Relaxed structures from a DFT study of interstitial H at the I2 stacking fault on (0001) in CdSe (P63mc)

They can include metastable forms and reference structures, such as a clean host or a free molecule. Learned potentials proposed many of the starting structures, and made any amorphous part.

A guest at one site (Cd96HSe96, charge +1), relaxed in r2SCAN:
193
Lattice="13.0197 -7.5169 0 0 15.0338 0 -2.1699 -1.2528 28.3137" pbc="T T T"
Cd 10.85 -3.756 -0.001
Cd 0.002 0.002 0.006
Cd 4.34 0.003 0.004
Cd 8.68 0.004 -0.001
Cd 2.17 3.759 0.005
Cd 10.85 3.762 0
Cd 0 7.519 -0.001
Cd 4.341 7.519 0.001
Cd 8.679 7.518 -0.001
Cd 2.17 11.278 -0.002
Se 6.513 -3.76 2.657
Se 10.852 -3.757 2.66
Se 0.005 0.002 2.667
Se 4.341 0.002 2.665
Se 8.684 0.002 2.658
Se 2.172 3.757 2.666
Se 6.513 3.761 2.657
Se 10.851 3.76 2.66
Se 0.002 7.519 2.659
Se 4.342 7.518 2.661
Se 8.681 7.517 2.659
Se 2.171 11.275 2.658
Cd 10.85 -6.263 3.525
Cd 4.343 -2.508 3.521
Cd 8.68 -2.504 3.522
Cd 2.173 1.254 3.541
Cd 6.515 1.256 3.522
Cd 10.853 1.255 3.529
Cd 0.002 5.014 3.526
Cd 4.343 5.013 3.526
Cd 8.682 5.012 3.528
Cd 2.172 8.771 3.527
Cd 6.512 8.77 3.53
Cd 0.002 12.528 3.527
Se 10.849 -6.264 6.192
Se 4.344 -2.518 6.186
Se 8.679 -2.503 6.187
Se 2.177 1.251 6.212
Se 6.524 1.259 6.187
Se 10.855 1.254 6.194
Se 0.001 5.015 6.192
Se 4.348 5.013 6.192
Se 8.684 5.012 6.193
Se 2.174 8.769 6.193
Se 6.513 8.768 6.194
Se 0.004 12.523 6.192
Cd 10.848 -3.755 7.041
Cd -0.005 -0.006 7.045
Cd 4.365 -0.012 7.03
Cd 2.175 3.77 7.045
Cd 6.516 -3.761 7.058
Cd 8.688 -0.001 7.057
Cd 6.516 3.761 7.059
Cd 10.852 3.759 7.059
Cd 0.005 7.521 7.06
Cd 4.342 7.518 7.058
Cd 8.681 7.515 7.06
Cd 2.173 11.272 7.059
Se 6.519 -3.765 9.726
Se 10.832 -3.746 9.716
Se -0.018 -0.012 9.725
Se 4.387 -0.026 9.704
Se 8.691 -0.002 9.725
Se 2.173 3.783 9.725
Se 6.519 3.762 9.729
Se 10.854 3.762 9.727
Se 0.007 7.518 9.73
Se 4.341 7.514 9.727
Se 8.684 7.513 9.73
Se 2.173 11.268 9.729
Cd 2.187 1.244 10.378
Cd 10.842 -6.24 10.559
Cd 4.345 -2.53 10.591
Cd 8.666 -2.496 10.612
Cd 6.535 1.263 10.591
Cd 10.856 1.256 10.586
Cd -0.023 5.009 10.559
Cd 4.361 5.016 10.596
Cd 8.69 5.011 10.605
Cd 2.177 8.764 10.605
Cd 6.511 8.765 10.586
Cd 0.008 12.51 10.596
Se 2.524 1.05 13.118
Se 10.788 -6.295 13.247
Se -0.003 5.082 13.247
Se 4.384 -2.538 13.259
Se 8.7 -2.516 13.274
Se 6.561 1.233 13.258
Se 10.856 1.29 13.251
Se 4.334 5.025 13.265
Se 8.678 5.019 13.268
Se 6.482 8.748 13.251
Se 2.163 8.769 13.268
Se -0.014 12.528 13.265
H 1.326 1.741 13.617
Cd 8.603 -5.023 14.153
Cd 2.19 -1.446 14.221
Cd 6.535 -1.266 14.172
Cd 10.822 -1.178 14.153
Cd 8.699 2.524 14.166
Cd 4.519 2.587 14.221
Cd 10.841 6.233 14.197
Cd 2.193 6.288 14.197
Cd 6.514 6.262 14.168
Cd 0.005 10.021 14.167
Cd 4.335 9.998 14.166
Cd -0.641 2.877 14.418
Se 8.685 -5.006 16.809
Se 6.515 -1.255 16.818
Se 10.849 -1.259 16.809
Se 2.168 -1.249 16.838
Se 4.336 2.507 16.838
Se 8.673 2.505 16.816
Se 2.161 6.292 16.833
Se 6.499 6.264 16.818
Se 10.822 6.259 16.833
Se -0.004 10.033 16.818
Se 4.338 10.03 16.817
Se -0.008 2.511 16.89
Cd 6.51 -3.76 17.712
Cd -0.029 -0.041 17.721
Cd 4.356 -0.008 17.719
Cd 8.683 0.002 17.711
Cd 10.84 3.747 17.722
Cd 2.192 3.806 17.721
Cd 6.517 3.766 17.728
Cd -0.023 7.535 17.72
Cd 4.346 7.533 17.722
Cd 8.654 7.529 17.719
Cd 2.168 11.266 17.729
Cd 10.812 -3.736 17.783
Se 6.505 -3.755 20.361
Se 10.837 -3.749 20.409
Se -0.003 0.004 20.364
Se 4.337 0.003 20.365
Se 8.675 0.005 20.361
Se 2.166 3.761 20.364
Se 6.507 3.763 20.372
Se 10.847 3.763 20.368
Se -0.006 7.521 20.367
Se 4.337 7.521 20.368
Se 8.675 7.523 20.366
Se 2.166 11.278 20.372
Cd 8.659 -5.013 21.268
Cd 6.508 -1.25 21.251
Cd 2.168 -1.25 21.253
Cd 10.843 -1.231 21.268
Cd -0.001 2.508 21.257
Cd 4.338 2.508 21.253
Cd 8.678 2.508 21.254
Cd 2.165 6.269 21.252
Cd 6.507 6.27 21.256
Cd 10.844 6.268 21.253
Cd -0.005 10.026 21.257
Cd 4.338 10.026 21.254
Se 8.675 -5.01 23.915
Se 2.167 -1.248 23.903
Se 6.508 -1.249 23.902
Se 10.847 -1.247 23.915
Se -0.001 2.508 23.906
Se 4.337 2.509 23.903
Se 8.678 2.509 23.904
Se 2.167 6.267 23.903
Se 6.508 6.268 23.906
Se 10.848 6.268 23.903
Se -0.002 10.027 23.907
Se 4.338 10.026 23.905
Cd 6.505 -3.753 24.788
Cd 10.849 -3.756 24.785
Cd -0.002 0.002 24.787
Cd 4.338 0.003 24.784
Cd 8.675 0.005 24.787
Cd 2.169 3.762 24.786
Cd 6.508 3.761 24.782
Cd 10.847 3.763 24.785
Cd 0.001 7.522 24.788
Cd 4.337 7.52 24.783
Cd 8.678 7.517 24.79
Cd 2.168 11.28 24.784
Se 6.51 -3.756 27.442
Se 10.852 -3.757 27.441
Se 0 0.002 27.442
Se 4.339 0.002 27.439
Se 8.68 0.003 27.441
Se 2.169 3.76 27.441
Se 6.51 3.761 27.438
Se 10.849 3.763 27.441
Se 0.001 7.519 27.442
Se 4.34 7.518 27.438
Se 8.681 7.518 27.445
Se 2.17 11.28 27.44
Cd 4.339 -5.01 28.311
Cd 4.341 2.508 28.311

A guest at one site (Cd96HSe96, charge +1), relaxed in r2SCAN:
193
Lattice="13.0197 -7.5169 0 0 15.0338 0 -2.1699 -1.2528 28.3137" pbc="T T T"
Cd 0.008 0.006 0.021
Cd 4.333 0.005 0.019
Cd 2.17 3.752 0.019
Se 6.516 -3.76 2.648
Se 10.846 -3.754 2.649
Se 8.686 -0.002 2.649
Se 6.515 3.763 2.648
Se 10.845 3.757 2.648
Se 0 7.524 2.648
Se 4.341 7.524 2.649
Se 8.675 7.515 2.648
Se 2.171 11.271 2.649
Se 0.013 0.008 2.691
Se 4.328 0.008 2.689
Se 2.171 3.746 2.689
Cd 10.839 -6.26 3.504
Cd 4.344 -2.515 3.504
Cd 8.678 -2.503 3.522
Cd 6.522 1.257 3.504
Cd 10.85 1.254 3.523
Cd -0.007 5.021 3.504
Cd 4.349 5.021 3.504
Cd 8.683 5.014 3.522
Cd 2.171 8.768 3.522
Cd 6.511 8.771 3.523
Cd -0.003 12.518 3.504
Cd 2.171 1.254 3.601
Se 10.821 -6.248 6.172
Se 4.343 -2.537 6.172
Se 8.672 -2.499 6.188
Se 6.54 1.269 6.172
Se 10.851 1.254 6.188
Se -0.026 5.031 6.172
Se 4.368 5.031 6.172
Se 8.69 5.018 6.188
Se 2.171 8.76 6.188
Se 6.511 8.771 6.188
Se -0.001 12.496 6.172
Se 2.171 1.254 6.314
Cd -0.081 -0.046 7.005
Cd 4.423 -0.046 7.007
Cd 2.171 3.855 7.006
Cd 6.518 -3.766 7.068
Cd 10.838 -3.75 7.053
Cd 8.692 -0.001 7.067
Cd 6.523 3.767 7.053
Cd 10.843 3.751 7.067
Cd -0.003 7.529 7.067
Cd 4.345 7.529 7.067
Cd 8.669 7.516 7.067
Cd 2.171 11.262 7.053
Cd 2.17 1.254 9.645
Se 6.51 -3.759 9.731
Se 10.829 -3.745 9.718
Se -0.069 -0.039 9.702
Se 4.41 -0.039 9.703
Se 8.682 0.003 9.731
Se 2.171 3.84 9.703
Se 6.532 3.772 9.718
Se 10.852 3.758 9.731
Se -0.001 7.518 9.731
Se 4.343 7.518 9.731
Se 8.68 7.52 9.731
Se 2.171 11.252 9.718
Cd 10.818 -6.225 10.61
Cd 4.325 -2.552 10.61
Cd 8.662 -2.493 10.621
Cd 6.544 1.292 10.61
Cd 10.851 1.254 10.611
Cd -0.048 5.022 10.61
Cd 4.39 5.022 10.611
Cd 8.7 5.023 10.621
Cd 2.171 8.749 10.621
Cd 6.511 8.771 10.611
Cd 0.017 12.482 10.61
H 2.174 1.255 12.197
Se 10.832 -6.274 13.266
Se 4.36 -2.515 13.266
Se 8.684 -2.505 13.275
Se 6.53 1.243 13.266
Se 10.85 1.254 13.268
Se 0.001 5.035 13.266
Se 4.34 5.035 13.267
Se 8.678 5.011 13.275
Se 2.171 8.774 13.275
Se 6.511 8.771 13.268
Se -0.018 12.519 13.266
Se 2.172 1.255 13.666
Cd 8.665 -5.007 14.168
Cd 2.171 -1.436 14.237
Cd 6.523 -1.259 14.181
Cd 10.84 -1.239 14.169
Cd 8.697 2.51 14.169
Cd -0.159 2.6 14.237
Cd 4.502 2.6 14.238
Cd 2.171 6.28 14.181
Cd 6.521 6.278 14.169
Cd 10.838 6.258 14.18
Cd -0.005 10.009 14.168
Cd 4.346 10.009 14.169
Se 8.681 -5.01 16.818
Se 6.515 -1.255 16.825
Se 10.851 -1.252 16.819
Se 8.678 2.507 16.819
Se 2.169 6.273 16.825
Se 6.508 6.264 16.819
Se 10.844 6.262 16.823
Se 0 10.026 16.818
Se 4.339 10.026 16.819
Se 2.169 -1.26 16.863
Se -0.009 2.512 16.863
Se 4.348 2.512 16.864
Cd 6.511 -3.763 17.715
Cd 10.83 -3.746 17.737
Cd -0.018 -0.008 17.728
Cd 4.356 -0.008 17.727
Cd 8.685 0.004 17.714
Cd 2.169 3.779 17.727
Cd 6.528 3.771 17.739
Cd 10.849 3.754 17.713
Cd -0.005 7.523 17.715
Cd 4.345 7.523 17.714
Cd 8.674 7.521 17.713
Cd 2.169 11.255 17.737
Se 6.509 -3.758 20.366
Se 10.845 -3.755 20.381
Se -0.001 0.001 20.374
Se 4.339 0.001 20.374
Se 8.679 0.003 20.364
Se 2.169 3.76 20.374
Se 6.513 3.762 20.383
Se 10.851 3.761 20.364
Se -0.001 7.519 20.366
Se 4.34 7.518 20.364
Se 8.681 7.52 20.363
Se 2.169 11.272 20.381
Cd 6.512 -1.252 21.25
Cd 2.169 6.268 21.25
Cd 8.675 -5.012 21.256
Cd 2.169 -1.253 21.254
Cd 10.848 -1.246 21.252
Cd -0.002 2.508 21.254
Cd 4.34 2.508 21.255
Cd 8.687 2.506 21.252
Cd 6.512 6.273 21.252
Cd 10.846 6.264 21.252
Cd -0.005 10.022 21.256
Cd 4.343 10.021 21.252
Se 8.681 -5.012 23.909
Se 2.168 -1.25 23.907
Se 10.85 -1.254 23.905
Se 6.507 -1.25 23.903
Se 0 2.505 23.907
Se 4.337 2.506 23.909
Se 8.684 2.508 23.905
Se 2.17 6.263 23.903
Se 6.513 6.269 23.905
Se 10.85 6.266 23.906
Se -0.001 10.027 23.91
Se 4.338 10.025 23.905
Cd 6.51 -3.757 24.775
Cd 10.852 -3.759 24.785
Cd -0.001 0.001 24.786
Cd 4.337 0 24.786
Cd 8.679 0.001 24.775
Cd 2.167 3.759 24.786
Cd 6.51 3.76 24.771
Cd 10.85 3.764 24.789
Cd 0 7.518 24.775
Cd 4.339 7.518 24.775
Cd 8.683 7.517 24.789
Cd 2.169 11.28 24.785
Se 6.51 -3.757 27.432
Se 10.857 -3.761 27.445
Se 0 0.001 27.446
Se 4.333 -0.003 27.446
Se 8.68 0.001 27.432
Se 2.163 3.756 27.446
Se 6.51 3.76 27.429
Se 10.85 3.768 27.448
Se 0 7.518 27.432
Se 4.34 7.518 27.432
Se 8.687 7.514 27.448
Se 2.17 11.285 27.445
Cd 4.341 -5.011 28.3
Cd 8.678 -5.008 28.3
Cd 6.511 -1.252 28.3
Cd 4.343 2.508 28.299
Cd 8.678 2.506 28.3
Cd -2.17 6.267 28.3
Cd 2.17 6.267 28.3
Cd 6.509 6.264 28.3
Cd 0.001 10.022 28.3

A guest at one site (Cd96HSe96, charge +1), relaxed in r2SCAN:
193
Lattice="13.0197 -7.5169 0 0 15.0338 0 -2.1699 -1.2528 28.3137" pbc="T T T"
Cd 6.523 -3.764 0.008
Cd 6.497 3.753 0.008
Cd 0 7.534 0.008
H 0.002 0.003 1.558
Se 6.512 -3.757 2.663
Se 10.853 -3.731 2.652
Se 4.36 -0.012 2.652
Se 8.68 0.002 2.651
Se 2.168 3.785 2.652
Se 6.509 3.76 2.663
Se 10.828 3.75 2.651
Se 0 7.521 2.663
Se 4.34 7.519 2.651
Se 8.66 7.504 2.651
Se 2.193 11.268 2.652
Se 0.001 0.002 3.027
Cd 10.693 -6.171 3.611
Cd 4.352 -2.51 3.576
Cd 8.67 -2.491 3.552
Cd 10.844 1.24 3.553
Cd 2.328 1.346 3.612
Cd 6.526 1.257 3.552
Cd 0.001 5.027 3.576
Cd 4.35 5.026 3.552
Cd 8.669 5.007 3.576
Cd 2.176 8.757 3.552
Cd 6.495 8.774 3.553
Cd 0 12.349 3.611
Se 10.842 -6.257 6.24
Se 4.339 -2.502 6.22
Se 8.68 -2.503 6.203
Se 2.179 1.26 6.241
Se 6.511 1.256 6.203
Se 10.85 1.255 6.204
Se 0.001 5.012 6.22
Se 4.341 5.014 6.203
Se 8.682 5.014 6.219
Se 2.17 8.772 6.203
Se 6.51 8.772 6.204
Se 0 12.521 6.24
Cd 6.514 -3.758 7.097
Cd 10.845 -3.741 7.115
Cd 0 0.002 7.119
Cd 4.357 -0.001 7.116
Cd 8.681 0.002 7.094
Cd 10.839 3.749 7.116
Cd 2.176 3.777 7.116
Cd 6.508 3.759 7.097
Cd 0 7.523 7.097
Cd 4.34 7.52 7.094
Cd 8.664 7.516 7.116
Cd 2.181 11.266 7.115
Se 6.51 -3.757 9.748
Se 8.681 0 9.746
Se 6.511 3.761 9.748
Se 0 7.519 9.748
Se 4.339 7.521 9.746
Se 10.85 -3.755 9.761
Se 0 0.002 9.76
Se 4.345 0.003 9.762
Se 2.173 3.765 9.762
Se 10.848 3.759 9.763
Se 8.678 7.518 9.762
Se 2.172 11.277 9.761
Cd 10.847 -6.26 10.638
Cd 4.344 -2.505 10.635
Cd 8.676 -2.502 10.633
Cd 2.174 1.257 10.633
Cd 6.518 1.258 10.633
Cd 10.849 1.25 10.632
Cd 0.001 5.017 10.635
Cd 4.347 5.019 10.633
Cd 8.676 5.011 10.639
Cd 2.169 8.768 10.633
Cd 6.506 8.774 10.632
Cd 0 12.527 10.638
Se 10.85 -6.263 13.291
Se 4.337 -2.501 13.287
Se 8.679 -2.508 13.285
Se 2.171 1.255 13.286
Se 6.517 1.258 13.285
Se 10.85 1.253 13.285
Se 0.001 5.009 13.287
Se 4.346 5.018 13.285
Se 8.681 5.014 13.292
Se 2.166 8.773 13.285
Se 6.509 8.773 13.285
Se -0.001 12.531 13.291
Cd 8.678 -5.013 14.166
Cd 10.849 -1.253 14.154
Cd 2.168 -1.248 14.167
Cd 6.51 -1.25 14.154
Cd 0.002 2.504 14.167
Cd 4.343 2.509 14.152
Cd 8.685 2.509 14.169
Cd 2.171 6.266 14.154
Cd 6.514 6.27 14.169
Cd 10.85 6.266 14.168
Cd -0.004 10.025 14.166
Cd 4.338 10.025 14.154
Se 8.679 -5.018 16.825
Se 6.51 -1.251 16.811
Se 10.85 -1.252 16.811
Se 2.163 -1.246 16.826
Se 0.001 2.499 16.826
Se 4.341 2.508 16.809
Se 8.688 2.511 16.827
Se 2.171 6.266 16.811
Se 6.517 6.271 16.827
Se 10.85 6.266 16.827
Se -0.007 10.028 16.825
Se 4.339 10.025 16.811
Cd 6.508 -3.755 17.682
Cd 10.85 -3.755 17.682
Cd -0.007 -0.002 17.717
Cd 4.342 0.003 17.682
Cd 8.68 0 17.683
Cd 2.172 3.761 17.682
Cd 6.508 3.759 17.682
Cd 10.851 3.769 17.717
Cd 0 7.517 17.682
Cd 4.338 7.52 17.683
Cd 8.688 7.515 17.717
Cd 2.171 11.276 17.682
Se 6.505 -3.754 20.344
Se 10.85 -3.752 20.344
Se 4.345 0.005 20.344
Se 8.68 -0.004 20.345
Se 2.176 3.763 20.344
Se 6.506 3.758 20.344
Se 0 7.513 20.344
Se 4.335 7.522 20.345
Se 2.174 11.275 20.344
Se -0.012 -0.005 20.387
Se 10.85 3.775 20.387
Se 8.693 7.512 20.387
Cd 8.677 -4.998 21.201
Cd 2.182 -1.254 21.2
Cd 6.51 -1.251 21.218
Cd 10.85 -1.249 21.218
Cd 0.004 2.519 21.2
Cd 4.338 2.507 21.218
Cd 8.672 2.499 21.2
Cd 2.17 6.266 21.218
Cd 6.499 6.263 21.2
Cd 0.009 10.016 21.201
Cd 4.342 10.024 21.218
Cd 10.85 6.266 21.299
Se 8.678 -4.976 23.868
Se 2.2 -1.266 23.868
Se 6.51 -1.251 23.883
Se 10.85 -1.242 23.883
Se 0.002 2.541 23.868
Se 4.332 2.503 23.883
Se 8.652 2.489 23.868
Se 2.17 6.266 23.883
Se 6.48 6.251 23.868
Se 0.029 10.006 23.868
Se 4.348 10.02 23.883
Se 10.85 6.266 24.014
Cd 0.084 0.05 24.701
Cd 10.85 3.663 24.701
Cd 8.596 7.567 24.701
Cd 6.502 -3.748 24.762
Cd 10.85 -3.742 24.752
Cd 4.352 0.005 24.762
Cd 8.677 -0.01 24.762
Cd 2.179 3.769 24.762
Cd 6.498 3.753 24.752
Cd 0.004 7.507 24.762
Cd 4.328 7.522 24.762
Cd 2.183 11.27 24.752
Cd 10.85 6.266 27.332
Se 6.507 -3.755 27.426
Se 10.85 -3.737 27.416
Se 0.071 0.042 27.399
Se 4.343 0.003 27.426
Se 8.68 -0.001 27.426
Se 10.85 3.679 27.398
Se 2.173 3.762 27.426
Se 6.493 3.751 27.416
Se 0.001 7.516 27.426
Se 4.337 7.52 27.426
Se 8.61 7.559 27.399
Se 2.187 11.268 27.416
Cd 8.69 -4.963 28.308
Cd 2.206 -1.283 28.309
Cd 6.51 -1.251 28.307
Cd 8.635 2.493 28.308
Cd -0.01 2.554 28.308
Cd 6.475 6.234 28.308
Cd 2.17 6.266 28.307
Cd 0.046 10.01 28.308

A guest at one site (Cd96HSe96, charge +1), relaxed in r2SCAN:
193
Lattice="13.0197 -7.5169 0 0 15.0338 0 -2.1699 -1.2528 28.3137" pbc="T T T"
Cd 6.513 -3.754 0.011
Cd 8.695 -0.015 0.008
Cd 6.536 3.775 0.016
Cd 0.004 7.52 0.011
Cd 4.333 7.54 0.008
Cd 10.842 -3.727 0.057
Cd 4.516 -0.088 0.06
Cd 2.181 3.957 0.061
Cd 2.192 11.255 0.057
Cd 12.37 7.143 0.271
Se 6.511 -3.76 2.663
Se 10.848 -3.759 2.693
Se -0.021 -0.011 2.744
Se 4.352 -0.015 2.68
Se 8.681 0.001 2.66
Se 2.162 3.778 2.68
Se 6.506 3.758 2.665
Se 10.848 3.762 2.651
Se -0.002 7.521 2.663
Se 4.34 7.52 2.66
Se 8.68 7.516 2.651
Se 2.167 11.276 2.693
Cd 2.207 1.275 3.539
Cd 10.806 -6.249 3.612
Cd 4.348 -2.527 3.582
Cd 8.67 -2.498 3.563
Cd 6.526 1.259 3.565
Cd 10.847 1.256 3.555
Cd -0.015 5.031 3.582
Cd 4.352 5.025 3.565
Cd 8.676 5.01 3.552
Cd 2.171 8.759 3.563
Cd 6.51 8.768 3.556
Cd -0.01 12.485 3.612
Se 10.837 -6.262 6.244
Se 4.337 -2.508 6.223
Se 8.673 -2.505 6.211
Se 2.16 1.249 6.185
Se 6.505 1.254 6.21
Se 10.845 1.252 6.205
Se -0.004 5.012 6.223
Se 4.337 5.009 6.21
Se 8.678 5.012 6.202
Se 2.166 8.765 6.211
Se 6.505 8.768 6.205
Se -0.006 12.518 6.244
Cd 6.51 -3.764 7.102
Cd 10.841 -3.747 7.109
Cd -0.003 -0.001 7.101
Cd 4.333 0.004 7.093
Cd 8.676 0 7.096
Cd 10.833 3.749 7.109
Cd 2.168 3.752 7.093
Cd 6.511 3.76 7.094
Cd -0.006 7.521 7.102
Cd 4.337 7.516 7.096
Cd 8.662 7.509 7.109
Cd 2.174 11.264 7.109
Se 4.336 0.003 9.744
Se 8.678 0 9.747
Se 2.169 3.756 9.744
Se 6.509 3.76 9.745
Se 4.338 7.517 9.747
Se 6.508 -3.759 9.752
Se 10.848 -3.757 9.758
Se 0.001 0.002 9.75
Se 10.844 3.758 9.757
Se -0.003 7.518 9.752
Se 8.675 7.515 9.757
Se 2.169 11.275 9.758
Cd 10.848 -6.265 10.627
Cd 4.339 -2.502 10.626
Cd 8.676 -2.504 10.629
Cd 2.169 1.254 10.632
Cd 6.508 1.254 10.621
Cd 10.846 1.251 10.63
Cd 0.002 5.011 10.626
Cd 4.339 5.011 10.621
Cd 8.675 5.01 10.636
Cd 2.169 8.768 10.629
Cd 6.505 8.77 10.63
Cd -0.003 12.529 10.627
Se 10.851 -6.264 13.282
Se 4.339 -2.501 13.281
Se 8.68 -2.505 13.282
Se 2.17 1.254 13.284
Se 6.511 1.254 13.276
Se 10.849 1.253 13.283
Se 0.003 5.01 13.281
Se 4.341 5.014 13.276
Se 8.68 5.013 13.289
Se 2.169 8.772 13.282
Se 6.509 8.771 13.283
Se -0.001 12.531 13.282
Cd 4.343 2.509 14.148
Cd 8.68 -5.012 14.153
Cd 2.169 -1.251 14.158
Cd 6.511 -1.25 14.153
Cd 10.852 -1.253 14.152
Cd 0 2.506 14.158
Cd 8.679 2.505 14.157
Cd 2.172 6.266 14.153
Cd 6.508 6.266 14.157
Cd 10.851 6.266 14.162
Cd -0.001 10.025 14.153
Cd 4.339 10.027 14.152
Se 8.681 -5.012 16.812
Se 6.515 -1.251 16.811
Se 2.171 -1.249 16.818
Se 10.852 -1.25 16.811
Se 0.002 2.507 16.818
Se 4.344 2.509 16.806
Se 8.682 2.508 16.816
Se 2.173 6.27 16.811
Se 6.512 6.267 16.816
Se 10.853 6.267 16.822
Se -0.001 10.026 16.812
Se 4.343 10.025 16.811
Cd 6.513 -3.756 17.681
Cd 10.849 -3.755 17.678
Cd 0.002 0.003 17.695
Cd 4.346 0.004 17.675
Cd 8.684 0.002 17.685
Cd 2.176 3.764 17.675
Cd 6.512 3.761 17.683
Cd 10.851 3.76 17.689
Cd 0.002 7.52 17.681
Cd 4.342 7.521 17.685
Cd 8.681 7.519 17.689
Cd 2.171 11.275 17.678
Se 6.514 -3.756 20.346
Se 10.844 -3.751 20.343
Se 4.356 0.01 20.34
Se 8.686 0.004 20.349
Se 2.185 3.769 20.34
Se 6.513 3.762 20.347
Se 0.003 7.522 20.346
Se 4.345 7.523 20.349
Se 2.172 11.269 20.343
Se 0.008 0.006 20.365
Se 10.852 3.76 20.357
Se 8.681 7.52 20.357
Cd 8.68 -5.007 21.218
Cd 2.195 -1.258 21.183
Cd 6.518 -1.252 21.209
Cd 10.856 -1.248 21.214
Cd 0.007 2.532 21.183
Cd 4.346 2.511 21.216
Cd 8.678 2.507 21.213
Cd 2.173 6.273 21.21
Cd 6.509 6.264 21.213
Cd 10.851 6.266 21.207
Cd 0.003 10.023 21.218
Cd 4.346 10.028 21.214
Se 8.68 -5.009 23.889
Se 2.215 -1.267 23.856
Se 6.523 -1.258 23.877
Se 10.86 -1.249 23.881
Se 4.344 2.509 23.885
Se 8.67 2.507 23.884
Se 0.009 2.553 23.856
Se 2.17 6.28 23.877
Se 6.505 6.258 23.884
Se 10.851 6.266 23.894
Se 0.001 10.024 23.89
Se 4.347 10.031 23.881
Cd 0.032 0.02 24.542
Cd 10.844 -3.75 24.748
Cd 4.369 0.006 24.746
Cd 8.688 -0.003 24.741
Cd 2.188 3.783 24.746
Cd 10.842 3.75 24.721
Cd 4.34 7.528 24.741
Cd 8.668 7.517 24.721
Cd 2.174 11.268 24.748
Cd 6.512 -3.755 24.765
Cd 6.507 3.758 24.771
Cd 0.003 7.519 24.765
Se 0.349 0.203 27.288
Se 6.51 -3.766 27.43
Se 10.829 -3.755 27.419
Se 4.386 0.023 27.415
Se 8.684 -0.038 27.406
Se 10.851 3.69 27.409
Se 2.211 3.788 27.415
Se 6.532 3.773 27.436
Se -0.008 7.523 27.43
Se 4.308 7.541 27.407
Se 8.62 7.554 27.409
Se 2.161 11.258 27.419
H -0.864 -0.497 27.735
Cd 8.656 2.43 28.308
Cd 6.431 6.284 28.308
